Relaxed crystal structures

Sr3ZrSe5 (P-6m2), relaxed in r2SCAN:
{"group": "P-6m2", "cell": {"a": 4.486, "c": 16.225}, "sites": [["Sr", "1a", 0, 0, 0], ["Sr", "2g", 0, 0, 0.2359], ["Zr", "1d", "1/3", "2/3", 0.5], ["Se", "1f", "2/3", "1/3", 0.5], ["Se", "2h", "1/3", "2/3", 0.34], ["Se", "2i", "2/3", "1/3", 0.12]]}

Sr3ZrSe5 (C2/m), relaxed in r2SCAN:
{"group": "C2/m", "cell": {"a": 6.347, "b": 18.8, "c": 22.36, "beta": 93.96}, "sites": [["Zr", "2a", 0, 0, 0], ["Zr", "4g", 0, 0.2004, 0], ["Zr", "4g", 0, 0.3995, 0], ["Se", "4i", 0.6806, 0, 0.0723], ["Se", "8j", 0.6831, 0.1999, 0.0723], ["Se", "8j", 0.6816, 0.4001, 0.0724], ["Sr", "4i", 0.9326, 0, 0.2202], ["Sr", "8j", 0.9327, 0.3337, 0.22], ["Se", "4i", 0.4316, 0, 0.2204], ["Se", "8j", 0.4334, 0.3335, 0.2206], ["Se", "4i", 0.9658, 0, 0.3595], ["Se", "8j", 0.9659, 0.3333, 0.3594], ["Sr", "4i", 0.4658, 0, 0.3595], ["Sr", "8j", 0.4659, 0.3333, 0.3596], ["Sr", "2c", 0, 0, 0.5], ["Sr", "4h", 0, 0.3334, 0.5], ["Se", "2d", 0, 0.5, 0.5], ["Se", "4h", 0, 0.1667, 0.5]]}

Sr3ZrSe5 (C2/m), relaxed in r2SCAN:
{"group": "C2/m", "cell": {"a": 7.62, "b": 20.71, "c": 7.541, "beta": 108.84}, "sites": [["Sr", "2a", 0, 0, 0], ["Sr", "2d", 0, 0.5, 0.5], ["Sr", "4g", 0, 0.1996, 0], ["Sr", "4h", 0, 0.2933, 0.5], ["Zr", "4g", 0, 0.4016, 0], ["Se", "4i", 0.2943, 0, 0.7954], ["Se", "8j", 0.2178, 0.398, 0.7766], ["Se", "8j", 0.2294, 0.3106, 0.234]]}

Sr3ZrSe5 (C2/c), relaxed in r2SCAN:
{"group": "C2/c", "cell": {"a": 7.8, "b": 20.684, "c": 7.295, "beta": 110.1}, "sites": [["Zr", "4e", 0, 0.0506, 0.25], ["Sr", "4e", 0, 0.1464, 0.75], ["Sr", "4e", 0.5, 0.1347, 0.25], ["Sr", "4e", 0, 0.2579, 0.25], ["Se", "8f", 0.7942, 0.0382, 0.482], ["Se", "8f", 0.227, 0.1424, 0.4729], ["Se", "4c", 0.25, 0.25, 0]]}

Sr3ZrSe5 (Fmmm), relaxed in r2SCAN:
{"group": "Fmmm", "cell": {"a": 8.936, "b": 12.295, "c": 83.415}, "sites": [["Zr", "8i", 0, 0, 0.0247], ["Zr", "8i", 0, 0, 0.074], ["Zr", "8i", 0, 0, 0.1232], ["Zr", "8i", 0, 0, 0.1725], ["Se", "16m", 0, 0.2214, 0.0247], ["Se", "16m", 0, 0.2214, 0.0741], ["Se", "16m", 0, 0.2218, 0.1235], ["Se", "16m", 0, 0.2204, 0.1732], ["Se", "8g", 0.2058, 0, 0], ["Se", "16n", 0.2058, 0, 0.0493], ["Se", "16n", 0.2061, 0, 0.0986], ["Se", "16n", 0.2041, 0, 0.1479], ["Se", "16n", 0.2275, 0, 0.1957], ["Se", "16m", 0, 0.2528, 0.2239], ["Se", "8d", 0.25, 0, 0.25], ["Sr", "8e", 0.25, 0.25, 0], ["Sr", "16j", 0.25, 0.25, 0.0494], ["Sr", "16j", 0.25, 0.25, 0.0988], ["Sr", "16j", 0.25, 0.25, 0.1483], ["Sr", "16j", 0.25, 0.25, 0.1978], ["Sr", "8f", 0.25, 0.25, 0.25], ["Sr", "8i", 0, 0, 0.2237], ["Sr", "8i", 0, 0, 0.2779]]}

Sr3ZrSe5 (P21/c), relaxed in r2SCAN:
{"group": "P2_1/c", "cell": {"a": 11.515, "b": 7.651, "c": 12.378, "beta": 105.96}, "sites": [["Zr", "4e", 0.1917, 0.0042, 0.0528], ["Se", "4e", -0.001, 0.2203, 0.051], ["Se", "4e", 0.195, 0.8679, 0.2507], ["Se", "4e", 0.1869, 0.1143, 0.8494], ["Se", "4e", 0.3524, 0.2548, 0.1457], ["Se", "4e", 0.3895, 0.7748, 0.0509], ["Sr", "4e", -0.0005, 0.091, 0.3215], ["Sr", "4e", 0.3625, 0.1022, 0.4138], ["Sr", "4e", 0.3982, 0.9144, 0.8015]]}

Sr3ZrSe5 (Cmcm), relaxed in r2SCAN:
{"group": "Cmcm", "cell": {"a": 4.14, "b": 14.024, "c": 18.335}, "sites": [["Zr", "4a", 0, 0, 0], ["Sr", "8f", 0, 0.2697, 0.1095], ["Sr", "4c", 0, 0.5231, 0.25], ["Se", "4c", 0, 0.176, 0.25], ["Se", "8f", 0, 0.3795, 0.5412], ["Se", "8f", 0, 0.0741, 0.6343]]}

Sr3ZrSe5 (Pnma), relaxed in r2SCAN:
{"group": "Pnma", "cell": {"a": 15.583, "b": 7.662, "c": 9.457}, "sites": [["Sr", "4c", 0.917, 0.25, 0.8355], ["Sr", "4c", 0.295, 0.25, 0.1301], ["Sr", "4c", 0.0753, 0.25, 0.4053], ["Zr", "4c", 0.6558, 0.25, 0.685], ["Se", "8d", 0.4394, 0.9817, 0.1813], ["Se", "8d", 0.2168, 0.5198, 0.337], ["Se", "4c", 0.085, 0.25, 0.052]]}

Sr3ZrSe5 (C2/c), relaxed in r2SCAN:
{"group": "C2/c", "cell": {"a": 15.285, "b": 7.432, "c": 10.228, "beta": 107.18}, "sites": [["Zr", "4a", 0, 0, 0], ["Se", "4e", 0, 0.1128, 0.25], ["Sr", "4e", 0, 0.5384, 0.25], ["Sr", "8f", 0.2093, 0.0034, 0.374], ["Se", "8f", 0.1146, 0.2779, 0.0075], ["Se", "8f", 0.1453, 0.786, 0.1099]]}

Sr3ZrSe5 (Pmma), relaxed in r2SCAN:
{"group": "Pmma", "cell": {"a": 9.025, "b": 4.176, "c": 61.031}, "sites": [["Zr", "2e", 0.25, 0, 0.0497], ["Zr", "2e", 0.25, 0, 0.8509], ["Zr", "2e", 0.25, 0, 0.2484], ["Zr", "2e", 0.25, 0, 0.652], ["Se", "4j", 0.0479, 0.5, 0.0497], ["Se", "4j", 0.0479, 0.5, 0.8509], ["Se", "4j", 0.0478, 0.5, 0.2484], ["Se", "4j", 0.05, 0.5, 0.6524], ["Se", "2e", 0.25, 0, 0.0052], ["Se", "2e", 0.25, 0, 0.0942], ["Se", "2e", 0.25, 0, 0.8954], ["Se", "2e", 0.25, 0, 0.8064], ["Se", "2e", 0.25, 0, 0.2039], ["Se", "2e", 0.25, 0, 0.2929], ["Se", "2e", 0.25, 0, 0.6964], ["Se", "2e", 0.25, 0, 0.6064], ["Se", "2e", 0.25, 0, 0.3986], ["Se", "4j", -0.0029, 0.5, 0.4483], ["Se", "2e", 0.25, 0, 0.5003], ["Sr", "2b", 0, 0.5, 0], ["Sr", "4j", 0, 0.5, 0.0994], ["Sr", "4j", 0, 0.5, 0.1987], ["Sr", "4j", 0.0001, 0.5, 0.2981], ["Sr", "4j", 0.0112, 0.5, 0.3965], ["Sr", "2e", 0.25, 0, 0.4486], ["Sr", "2e", 0.25, 0, 0.5518], ["Sr", "2d", 0, 0.5, 0.5]]}

Sr6ZrSe8 (Fm-3m), relaxed in r2SCAN:
{"group": "Fm-3m", "cell": {"a": 12.389}, "sites": [["Zr", "4a", 0, 0, 0], ["Sr", "24d", 0, 0.25, 0.25], ["Se", "24e", 0.2222, 0, 0], ["Se", "8c", 0.25, 0.25, 0.25]]}

Sr3ZrSe5 (C2/m), relaxed in r2SCAN:
{"group": "C2/m", "cell": {"a": 12.308, "b": 12.272, "c": 30.847, "beta": 98.36}, "sites": [["Zr", "2a", 0, 0, 0], ["Zr", "4i", 0.8106, 0, 0.0994], ["Zr", "4i", 0.6208, 0, 0.1982], ["Zr", "4i", 0.4162, 0, 0.2966], ["Zr", "2c", 0, 0, 0.5], ["Sr", "4e", 0.25, 0.25, 0], ["Sr", "8j", 0.0588, 0.2503, 0.0992], ["Sr", "8j", 0.8664, 0.251, 0.1988], ["Sr", "8j", 0.6675, 0.2539, 0.2966], ["Sr", "8j", 0.4632, 0.2495, 0.3989], ["Sr", "4i", 0.2167, 0, 0.3989], ["Sr", "4i", 0.7166, 0, 0.396], ["Sr", "4f", 0.25, 0.25, 0.5], ["Se", "4g", 0, 0.2221, 0], ["Se", "4i", 0.7801, 0, 0.0089], ["Se", "8j", 0.8091, 0.2221, 0.0993], ["Se", "4i", 0.5906, 0, 0.1083], ["Se", "4i", 0.0302, 0, 0.0904], ["Se", "8j", 0.6168, 0.2214, 0.1982], ["Se", "4i", 0.4031, 0, 0.2065], ["Se", "4i", 0.8406, 0, 0.1896], ["Se", "8j", 0.4197, 0.2234, 0.2983], ["Se", "4i", 0.2041, 0, 0.297], ["Se", "4i", 0.6503, 0, 0.2905], ["Se", "8j", 0.2129, 0.2504, 0.3983], ["Se", "4i", 0.4646, 0, 0.3865], ["Se", "4i", 0.9701, 0, 0.4099], ["Se", "4h", 0, 0.2239, 0.5], ["Se", "4i", 0.2237, 0, 0.5011]]}

Sr2ZrSe4 (Cmmm), relaxed in r2SCAN:
{"group": "Cmmm", "cell": {"a": 9.016, "b": 12.165, "c": 4.114}, "sites": [["Zr", "2a", 0, 0, 0], ["Sr", "4f", 0.25, 0.25, 0.5], ["Se", "4h", 0.2039, 0, 0.5], ["Se", "4i", 0, 0.2235, 0]]}

Sr3ZrSe5 (C2/m), relaxed in r2SCAN:
{"group": "C2/m", "cell": {"a": 12.325, "b": 12.275, "c": 15.391, "beta": 98.46}, "sites": [["Zr", "4i", 0.7975, 0, 0.2038], ["Zr", "4i", 0.5942, 0, 0.4011], ["Sr", "2a", 0, 0, 0], ["Sr", "2b", 0, 0.5, 0], ["Sr", "4e", 0.25, 0.25, 0], ["Sr", "8j", 0.5453, 0.2531, 0.2039], ["Sr", "8j", 0.3467, 0.2507, 0.4001], ["Se", "4g", 0, 0.251, 0], ["Se", "4i", 0.7512, 0, 0.0234], ["Se", "8j", 0.7934, 0.2233, 0.2009], ["Se", "4i", 0.0097, 0, 0.2038], ["Se", "4i", 0.5641, 0, 0.215], ["Se", "8j", 0.5965, 0.2213, 0.4012], ["Se", "4i", 0.8111, 0, 0.3845], ["Se", "4i", 0.3748, 0, 0.419]]}

Sr3ZrSe5 (C2/m), relaxed in r2SCAN+rVV10:
{"group": "C2/m", "cell": {"a": 12.237, "b": 12.204, "c": 30.679, "beta": 98.44}, "sites": [["Zr", "2a", 0, 0, 0], ["Zr", "4i", 0.8104, 0, 0.0994], ["Zr", "4i", 0.6204, 0, 0.1981], ["Zr", "4i", 0.4154, 0, 0.2965], ["Zr", "2c", 0, 0, 0.5], ["Sr", "4e", 0.25, 0.25, 0], ["Sr", "8j", 0.0586, 0.2503, 0.0992], ["Sr", "8j", 0.8661, 0.2509, 0.1988], ["Sr", "8j", 0.6671, 0.2539, 0.2967], ["Sr", "8j", 0.4629, 0.2494, 0.399], ["Sr", "4i", 0.2163, 0, 0.3988], ["Sr", "4i", 0.7162, 0, 0.3958], ["Sr", "4f", 0.25, 0.25, 0.5], ["Se", "4g", 0, 0.223, 0], ["Se", "4i", 0.779, 0, 0.0085], ["Se", "8j", 0.8089, 0.2229, 0.0993], ["Se", "4i", 0.5893, 0, 0.1079], ["Se", "4i", 0.0312, 0, 0.0908], ["Se", "8j", 0.6165, 0.2222, 0.1982], ["Se", "4i", 0.4014, 0, 0.2061], ["Se", "4i", 0.8413, 0, 0.19], ["Se", "8j", 0.4192, 0.2242, 0.2984], ["Se", "4i", 0.2021, 0, 0.2964], ["Se", "4i", 0.6505, 0, 0.2906], ["Se", "8j", 0.2126, 0.2504, 0.3983], ["Se", "4i", 0.464, 0, 0.3867], ["Se", "4i", 0.9697, 0, 0.4095], ["Se", "4h", 0, 0.2247, 0.5], ["Se", "4i", 0.2246, 0, 0.5011]]}

Sr3ZrSe5 (C2/m), relaxed in r2SCAN+rVV10:
{"group": "C2/m", "cell": {"a": 6.313, "b": 18.706, "c": 21.97, "beta": 93.49}, "sites": [["Zr", "2a", 0, 0, 0], ["Zr", "4g", 0, 0.2002, 0], ["Zr", "4g", 0, 0.3996, 0], ["Se", "4i", 0.6777, 0, 0.0738], ["Se", "8j", 0.6813, 0.2001, 0.0739], ["Se", "8j", 0.6793, 0.4001, 0.0741], ["Sr", "4i", 0.9417, 0, 0.2161], ["Sr", "8j", 0.9405, 0.3336, 0.2156], ["Se", "4i", 0.4395, 0, 0.2175], ["Se", "8j", 0.4415, 0.3335, 0.2178], ["Se", "4i", 0.9699, 0, 0.3578], ["Se", "8j", 0.9698, 0.3333, 0.3575], ["Sr", "4i", 0.47, 0, 0.3579], ["Sr", "8j", 0.4699, 0.3333, 0.3581], ["Sr", "2c", 0, 0, 0.5], ["Sr", "4h", 0, 0.3334, 0.5], ["Se", "2d", 0, 0.5, 0.5], ["Se", "4h", 0, 0.1667, 0.5]]}

Sr3ZrSe5 (P21/c), relaxed in r2SCAN:
{"group": "P2_1/c", "cell": {"a": 8.701, "b": 8.695, "c": 30.571, "beta": 96.05}, "sites": [["Sr", "4e", 0.0023, 0.091, 0.2491], ["Sr", "4e", 0.096, 0.1165, 0.4499], ["Sr", "4e", 0.2014, 0.1526, 0.6481], ["Sr", "4e", 0.2921, 0.1442, 0.852], ["Sr", "4e", 0.403, 0.1149, 0.0506], ["Sr", "4e", 0.4963, 0.0886, 0.2533], ["Zr", "4e", 0.2028, 0.6478, 0.6483], ["Zr", "4e", 0.4054, 0.6133, 0.049], ["Se", "4e", 0.0094, 0.5651, 0.3527], ["Se", "4e", 0.0171, 0.126, 0.35], ["Se", "4e", 0.1825, 0.1057, 0.5493], ["Se", "4e", 0.1885, 0.6666, 0.5578], ["Se", "4e", 0.2486, 0.6648, 0.7384], ["Se", "4e", 0.251, 0.1562, 0.7501], ["Se", "4e", 0.3744, 0.6102, 0.9592], ["Se", "4e", 0.3757, 0.1634, 0.9509], ["Se", "4e", 0.4293, 0.0718, 0.151], ["Se", "4e", 0.4369, 0.6166, 0.1418]]}
